Relaxed structures from a DFT study of CH2OH adsorbed on Ru(0001) precovered with 1.3 (EtCp) per nm²

They can include metastable forms and reference structures, such as a clean host or a free molecule. Learned potentials proposed many of the starting structures, and made any amorphous part.

A slab (C15H21ORu100), relaxed in rev-vdW-DF2 with the first 50 atoms held:
137
Lattice="13.5531 0 0 -6.7765 11.7373 0 0 0 25" pbc="T T F"
Ru 0 1.565 6
Ru 2.711 1.565 6
Ru 5.421 1.565 6
Ru 8.132 1.565 6
Ru 10.842 1.565 6
Ru -1.355 3.912 6
Ru 1.355 3.912 6
Ru 4.066 3.912 6
Ru 6.777 3.912 6
Ru 9.487 3.912 6
Ru -2.711 6.26 6
Ru 0 6.26 6
Ru 2.711 6.26 6
Ru 5.421 6.26 6
Ru 8.132 6.26 6
Ru -4.066 8.607 6
Ru -1.355 8.607 6
Ru 1.355 8.607 6
Ru 4.066 8.607 6
Ru 6.776 8.607 6
Ru -5.421 10.955 6
Ru -2.711 10.955 6
Ru 0 10.955 6
Ru 2.711 10.955 6
Ru 5.421 10.955 6
Ru 1.355 0.782 8.138
Ru 4.066 0.782 8.138
Ru 6.777 0.782 8.138
Ru 9.487 0.782 8.138
Ru 12.198 0.782 8.138
Ru 0 3.13 8.138
Ru 2.711 3.13 8.138
Ru 5.421 3.13 8.138
Ru 8.132 3.13 8.138
Ru 10.843 3.13 8.138
Ru -1.355 5.477 8.138
Ru 1.355 5.477 8.138
Ru 4.066 5.477 8.138
Ru 6.777 5.477 8.138
Ru 9.487 5.477 8.138
Ru -2.711 7.825 8.138
Ru 0 7.825 8.138
Ru 2.711 7.825 8.138
Ru 5.421 7.825 8.138
Ru 8.132 7.825 8.138
Ru -4.066 10.172 8.138
Ru -1.355 10.172 8.138
Ru 1.355 10.172 8.138
Ru 4.066 10.172 8.138
Ru 6.777 10.172 8.138
Ru 6.78 3.915 10.25
Ru -0.001 1.568 10.267
Ru 2.702 1.565 10.274
Ru 5.424 1.563 10.285
Ru 8.134 1.562 10.253
Ru 10.837 1.564 10.285
Ru -1.349 3.912 10.284
Ru 1.35 3.904 10.275
Ru 4.056 3.913 10.301
Ru 9.49 3.912 10.267
Ru -2.704 6.259 10.28
Ru -0.001 6.256 10.274
Ru 2.704 6.264 10.272
Ru 5.42 6.267 10.268
Ru 8.131 6.261 10.279
Ru -4.066 8.596 10.267
Ru -1.361 8.606 10.268
Ru 1.351 8.603 10.279
Ru 4.07 8.604 10.259
Ru 6.774 8.608 10.256
Ru -5.423 10.958 10.264
Ru -2.715 10.953 10.273
Ru -0.003 10.953 10.282
Ru 2.705 10.953 10.278
Ru 5.424 10.954 10.271
Ru 9.505 0.743 12.331
Ru 4.068 0.785 12.312
Ru 12.164 0.803 12.325
Ru 0.003 3.149 12.342
Ru 2.662 3.147 12.331
Ru 10.858 3.137 12.336
Ru -1.348 5.478 12.339
Ru 1.338 5.476 12.341
Ru 6.814 5.484 12.315
Ru 9.5 5.497 12.331
Ru -2.691 7.796 12.34
Ru -0.007 7.822 12.344
Ru 8.153 7.775 12.329
Ru 2.664 7.855 12.32
Ru -1.345 10.136 12.323
Ru 1.362 10.145 12.333
Ru 4.033 10.175 12.329
Ru 6.755 10.171 12.343
Ru 1.351 0.776 12.45
Ru 6.771 0.757 12.43
Ru 5.399 3.123 12.384
Ru 8.142 3.136 12.359
Ru 4.044 5.497 12.353
Ru 5.38 7.791 12.395
Ru -4.051 10.159 12.378
C 6.399 3.519 14.408
C 5.047 7.279 14.43
C -5.212 9.699 14.433
C 6.114 1.182 14.515
C 7.527 1.463 14.49
C 5.398 2.48 14.483
C 7.755 2.927 14.481
O 4.274 6.01 14.528
C 7.07 10.419 14.459
C -4.124 10.646 14.51
C 0.617 0.122 14.564
C 2.046 0.255 14.564
H 10.681 3.163 14.602
H 3.337 6.235 14.712
H 8.438 8.65 14.736
H 12.222 1.026 14.768
H 6.208 4.531 14.778
H 8.27 0.766 14.883
H 6.001 7.069 14.941
H 5.697 0.289 14.983
H 2.555 1.112 15.01
H 4.427 2.635 14.957
H 4.496 8.056 14.981
H 6.202 10.004 14.98
H -3.165 10.409 14.972
H 0.022 2.115 15.108
C -0.327 1.078 15.247
H 8.783 4.648 15.242
C 10.114 2.977 15.543
C 8.716 3.568 15.471
H 10.104 1.889 15.71
H 10.699 3.446 16.349
H 8.251 3.492 16.476
C 13.077 0.76 16.743
H 5.886 11.491 16.901
H 0.501 0.807 17.248
H 12.405 1.484 17.227

A slab (C15H21ORu100), relaxed in rev-vdW-DF2 with the first 50 atoms held:
137
Lattice="13.5531 0 0 -6.7765 11.7373 0 0 0 25" pbc="T T F"
Ru 0 1.565 6
Ru 2.711 1.565 6
Ru 5.421 1.565 6
Ru 8.132 1.565 6
Ru 10.842 1.565 6
Ru -1.355 3.912 6
Ru 1.355 3.912 6
Ru 4.066 3.912 6
Ru 6.777 3.912 6
Ru 9.487 3.912 6
Ru -2.711 6.26 6
Ru 0 6.26 6
Ru 2.711 6.26 6
Ru 5.421 6.26 6
Ru 8.132 6.26 6
Ru -4.066 8.607 6
Ru -1.355 8.607 6
Ru 1.355 8.607 6
Ru 4.066 8.607 6
Ru 6.776 8.607 6
Ru -5.421 10.955 6
Ru -2.711 10.955 6
Ru 0 10.955 6
Ru 2.711 10.955 6
Ru 5.421 10.955 6
Ru 1.355 0.782 8.138
Ru 4.066 0.782 8.138
Ru 6.777 0.782 8.138
Ru 9.487 0.782 8.138
Ru 12.198 0.782 8.138
Ru 0 3.13 8.138
Ru 2.711 3.13 8.138
Ru 5.421 3.13 8.138
Ru 8.132 3.13 8.138
Ru 10.843 3.13 8.138
Ru -1.355 5.477 8.138
Ru 1.355 5.477 8.138
Ru 4.066 5.477 8.138
Ru 6.777 5.477 8.138
Ru 9.487 5.477 8.138
Ru -2.711 7.825 8.138
Ru 0 7.825 8.138
Ru 2.711 7.825 8.138
Ru 5.421 7.825 8.138
Ru 8.132 7.825 8.138
Ru -4.066 10.172 8.138
Ru -1.355 10.172 8.138
Ru 1.355 10.172 8.138
Ru 4.066 10.172 8.138
Ru 6.777 10.172 8.138
Ru -1.354 3.904 10.243
Ru 4.059 8.605 10.24
Ru 0.005 1.562 10.278
Ru 2.705 1.567 10.285
Ru 5.418 1.573 10.272
Ru 8.139 1.568 10.274
Ru 10.844 1.567 10.285
Ru 1.352 3.914 10.269
Ru 4.066 3.912 10.276
Ru 6.774 3.913 10.27
Ru 9.494 3.917 10.276
Ru -0.004 6.245 10.278
Ru -2.7 6.252 10.273
Ru 2.707 6.264 10.271
Ru 5.423 6.263 10.271
Ru 8.134 6.265 10.273
Ru -4.066 8.614 10.29
Ru -1.354 8.619 10.28
Ru 1.358 8.614 10.292
Ru 6.777 8.601 10.271
Ru -2.712 10.948 10.277
Ru -5.421 10.955 10.281
Ru -0.005 10.954 10.259
Ru 2.717 10.964 10.263
Ru 5.425 10.953 10.265
Ru 1.351 0.81 12.33
Ru 6.774 0.833 12.334
Ru 9.524 0.828 12.335
Ru 12.198 0.818 12.329
Ru 0.001 3.136 12.334
Ru 2.696 3.146 12.341
Ru 10.837 3.134 12.338
Ru 5.412 3.176 12.325
Ru 8.152 3.167 12.331
Ru 6.787 5.449 12.329
Ru 1.398 5.455 12.329
Ru 4.048 5.451 12.332
Ru 9.451 5.46 12.334
Ru 0.035 7.789 12.334
Ru 2.71 7.787 12.337
Ru 8.151 7.812 12.329
Ru -4.07 10.168 12.331
Ru 4.024 0.806 12.356
Ru -1.386 5.504 12.398
Ru -2.728 7.788 12.365
Ru 5.43 7.801 12.387
Ru -1.35 10.168 12.391
Ru 1.336 10.177 12.364
Ru 4.082 10.182 12.35
Ru 6.801 10.176 12.437
C -1.613 6.614 14.198
H 3.693 0.989 14.301
H -2.396 7.437 14.341
C 4.449 8.67 14.42
C 1.16 11.614 14.412
C 6.761 0.727 14.489
C 5.777 8.082 14.511
C 6.718 9.231 14.522
C 4.531 10.127 14.459
C -0.734 10.23 14.544
C 0.748 10.228 14.476
C 5.97 10.455 14.521
H 0.331 6.586 14.61
O -0.352 7.294 14.552
C -1.176 11.595 14.582
H 8.932 0.241 14.693
H 3.556 8.12 14.746
H -3.65 10.254 14.821
H 6.781 1.732 14.915
H 7.721 9.141 14.943
H 6.338 11.395 14.937
H -1.883 5.885 14.982
H 6.989 6.377 15.023
H -1.285 9.424 15.028
H 1.336 9.456 14.976
H 3.798 10.716 15.015
C 4.271 0.352 15.064
H 5.249 6.104 15.146
C 6.04 6.847 15.346
C -3.459 11.029 15.591
H 4.459 1.126 15.831
H -4.426 11.477 15.861
H -3.042 10.525 16.477
C 6.1 7.165 16.847
H 6.908 7.877 17.073
H 5.154 7.609 17.194
H 6.282 6.25 17.431

A slab (C15H21ORu100), relaxed in rev-vdW-DF2 with the first 50 atoms held:
137
Lattice="13.5531 0 0 -6.7765 11.7373 0 0 0 25" pbc="T T F"
Ru 0 1.565 6
Ru 2.711 1.565 6
Ru 5.421 1.565 6
Ru 8.132 1.565 6
Ru 10.842 1.565 6
Ru -1.355 3.912 6
Ru 1.355 3.912 6
Ru 4.066 3.912 6
Ru 6.777 3.912 6
Ru 9.487 3.912 6
Ru -2.711 6.26 6
Ru 0 6.26 6
Ru 2.711 6.26 6
Ru 5.421 6.26 6
Ru 8.132 6.26 6
Ru -4.066 8.607 6
Ru -1.355 8.607 6
Ru 1.355 8.607 6
Ru 4.066 8.607 6
Ru 6.776 8.607 6
Ru -5.421 10.955 6
Ru -2.711 10.955 6
Ru 0 10.955 6
Ru 2.711 10.955 6
Ru 5.421 10.955 6
Ru 1.355 0.782 8.138
Ru 4.066 0.782 8.138
Ru 6.777 0.782 8.138
Ru 9.487 0.782 8.138
Ru 12.198 0.782 8.138
Ru 0 3.13 8.138
Ru 2.711 3.13 8.138
Ru 5.421 3.13 8.138
Ru 8.132 3.13 8.138
Ru 10.843 3.13 8.138
Ru -1.355 5.477 8.138
Ru 1.355 5.477 8.138
Ru 4.066 5.477 8.138
Ru 6.777 5.477 8.138
Ru 9.487 5.477 8.138
Ru -2.711 7.825 8.138
Ru 0 7.825 8.138
Ru 2.711 7.825 8.138
Ru 5.421 7.825 8.138
Ru 8.132 7.825 8.138
Ru -4.066 10.172 8.138
Ru -1.355 10.172 8.138
Ru 1.355 10.172 8.138
Ru 4.066 10.172 8.138
Ru 6.777 10.172 8.138
Ru -0.002 1.564 10.256
Ru 2.718 1.573 10.261
Ru 5.422 1.566 10.282
Ru 8.127 1.563 10.266
Ru 10.832 1.567 10.266
Ru -1.358 3.905 10.277
Ru 1.36 3.909 10.283
Ru 4.067 3.915 10.288
Ru 6.776 3.915 10.277
Ru 9.479 3.913 10.284
Ru -2.71 6.263 10.264
Ru -0.001 6.265 10.263
Ru 2.714 6.262 10.274
Ru 5.417 6.259 10.266
Ru 8.131 6.257 10.275
Ru -4.055 8.599 10.271
Ru -1.359 8.609 10.255
Ru 1.356 8.61 10.264
Ru 4.064 8.6 10.274
Ru 6.773 8.602 10.294
Ru -5.424 10.961 10.28
Ru -2.712 10.962 10.281
Ru -0.007 10.958 10.266
Ru 2.705 10.953 10.267
Ru 5.421 10.958 10.284
Ru 4.104 0.781 12.337
Ru 6.774 0.809 12.337
Ru 9.462 0.79 12.325
Ru 2.759 3.149 12.345
Ru 5.422 3.127 12.341
Ru 8.129 3.124 12.345
Ru 10.792 3.138 12.332
Ru -0.01 3.153 12.344
Ru 9.491 5.433 12.328
Ru -1.384 5.488 12.323
Ru 1.38 5.467 12.32
Ru 4.084 5.459 12.34
Ru 6.767 5.468 12.338
Ru 5.428 7.81 12.337
Ru 6.746 10.145 12.317
Ru -4.063 10.189 12.342
Ru -1.37 10.221 12.33
Ru 4.081 10.177 12.314
Ru 1.354 0.781 12.377
Ru 12.187 0.776 12.412
Ru -2.763 7.819 12.404
Ru -0.021 7.805 12.35
Ru 2.714 7.821 12.442
Ru 8.138 7.82 12.366
Ru 1.367 10.182 12.392
C -3.897 8.14 14.186
H 8.557 7.821 14.315
C 1.126 2.106 14.44
C 0.396 9.341 14.449
C 12.882 0.598 14.53
C 0.804 0.699 14.502
C 12.349 1.933 14.483
C -0.099 2.908 14.477
C 1.783 7.454 14.528
C 0.372 7.879 14.465
O -3.957 9.584 14.531
C 1.761 9.802 14.517
C 2.638 8.606 14.583
H -3.031 9.881 14.675
H 11.35 2.196 14.842
H 2.096 2.513 14.751
H -0.453 9.957 14.763
H 2.091 6.483 14.923
H -1.073 4.759 14.966
H 0.696 4.809 15.037
H -0.415 7.327 14.986
H -3.413 7.585 15.009
H 4.573 9.467 14.973
H 2.037 10.745 14.992
H 5.586 11.499 14.999
H -5.325 11.694 14.973
H 4.512 7.714 15.137
C -0.18 4.183 15.284
C 3.943 8.637 15.344
C -0.231 3.931 16.798
C 3.718 8.791 16.855
H -1.12 3.343 17.07
H 0.658 3.376 17.134
H 3.175 9.72 17.085
H 3.129 7.95 17.251
H -0.269 4.881 17.352
H 4.679 8.817 17.39

A slab (C15H21ORu100), relaxed in rev-vdW-DF2 with the first 50 atoms held:
137
Lattice="13.5531 0 0 -6.7765 11.7373 0 0 0 25" pbc="T T F"
Ru 0 1.565 6
Ru 2.711 1.565 6
Ru 5.421 1.565 6
Ru 8.132 1.565 6
Ru 10.842 1.565 6
Ru -1.355 3.912 6
Ru 1.355 3.912 6
Ru 4.066 3.912 6
Ru 6.777 3.912 6
Ru 9.487 3.912 6
Ru -2.711 6.26 6
Ru 0 6.26 6
Ru 2.711 6.26 6
Ru 5.421 6.26 6
Ru 8.132 6.26 6
Ru -4.066 8.607 6
Ru -1.355 8.607 6
Ru 1.355 8.607 6
Ru 4.066 8.607 6
Ru 6.776 8.607 6
Ru -5.421 10.955 6
Ru -2.711 10.955 6
Ru 0 10.955 6
Ru 2.711 10.955 6
Ru 5.421 10.955 6
Ru 1.355 0.782 8.138
Ru 4.066 0.782 8.138
Ru 6.777 0.782 8.138
Ru 9.487 0.782 8.138
Ru 12.198 0.782 8.138
Ru 0 3.13 8.138
Ru 2.711 3.13 8.138
Ru 5.421 3.13 8.138
Ru 8.132 3.13 8.138
Ru 10.843 3.13 8.138
Ru -1.355 5.477 8.138
Ru 1.355 5.477 8.138
Ru 4.066 5.477 8.138
Ru 6.777 5.477 8.138
Ru 9.487 5.477 8.138
Ru -2.711 7.825 8.138
Ru 0 7.825 8.138
Ru 2.711 7.825 8.138
Ru 5.421 7.825 8.138
Ru 8.132 7.825 8.138
Ru -4.066 10.172 8.138
Ru -1.355 10.172 8.138
Ru 1.355 10.172 8.138
Ru 4.066 10.172 8.138
Ru 6.777 10.172 8.138
Ru 0.004 1.568 10.273
Ru 2.701 1.568 10.275
Ru 5.42 1.567 10.283
Ru 8.129 1.568 10.25
Ru 10.839 1.57 10.288
Ru -1.354 3.915 10.277
Ru 1.357 3.904 10.265
Ru 4.055 3.916 10.296
Ru 6.78 3.917 10.277
Ru 9.493 3.911 10.274
Ru -2.704 6.259 10.274
Ru 0.001 6.258 10.277
Ru 2.716 6.258 10.278
Ru 5.426 6.265 10.266
Ru 8.131 6.262 10.28
Ru -4.066 8.593 10.267
Ru -1.361 8.604 10.263
Ru 1.35 8.606 10.278
Ru 4.07 8.606 10.261
Ru 6.779 8.602 10.258
Ru -5.418 10.957 10.261
Ru -2.715 10.952 10.276
Ru -0.006 10.952 10.254
Ru 2.704 10.957 10.281
Ru 5.424 10.955 10.278
Ru 4.066 0.804 12.313
Ru 12.192 0.817 12.319
Ru 2.688 3.137 12.338
Ru 5.415 3.127 12.334
Ru 0.011 3.156 12.335
Ru 8.151 3.164 12.33
Ru 10.864 3.157 12.334
Ru -1.352 5.476 12.341
Ru 1.347 5.476 12.341
Ru 6.822 5.465 12.32
Ru 9.495 5.478 12.342
Ru -2.683 7.802 12.337
Ru -0.004 7.795 12.334
Ru 2.675 7.82 12.308
Ru 8.156 7.778 12.335
Ru -1.361 10.141 12.327
Ru 4.066 10.159 12.32
Ru 6.759 10.175 12.348
Ru 6.768 0.787 12.353
Ru 9.505 0.785 12.417
Ru 4.075 5.477 12.366
Ru 5.385 7.785 12.402
Ru -4.043 10.167 12.367
Ru 1.356 10.15 12.407
Ru 1.359 0.779 12.455
C 5.094 7.238 14.438
C -5.354 9.693 14.41
C 0.506 10.869 14.436
C 9.44 0.072 14.516
C 7.105 0.602 14.481
C 8.48 1.147 14.472
H 5.326 2.984 14.527
O 4.294 5.99 14.539
C 1.909 10.536 14.505
C 6.982 10.491 14.469
C -4.201 10.568 14.493
C 0.621 0.172 14.581
C 2.053 0.21 14.573
H 3.356 6.234 14.698
H 8.234 8.636 14.702
H 12.317 1.271 14.763
H 8.704 2.151 14.842
H -0.276 10.198 14.808
H 6.052 6.99 14.919
H 10.415 0.167 14.997
H 2.625 1.037 14.999
H 4.582 8.021 15.022
H 2.28 9.629 14.985
H 6.09 10.12 14.981
H -3.273 10.264 14.983
H 0.206 2.195 15.16
H 5.112 0.623 15.264
C -0.248 1.195 15.269
C 6.069 1.141 15.456
C 5.843 2.646 15.458
H 6.776 3.221 15.543
H 5.178 2.948 16.282
H 6.385 0.835 16.475
C -0.467 0.867 16.753
H 5.806 11.634 16.881
H 12.466 1.638 17.231
H 0.495 0.819 17.286
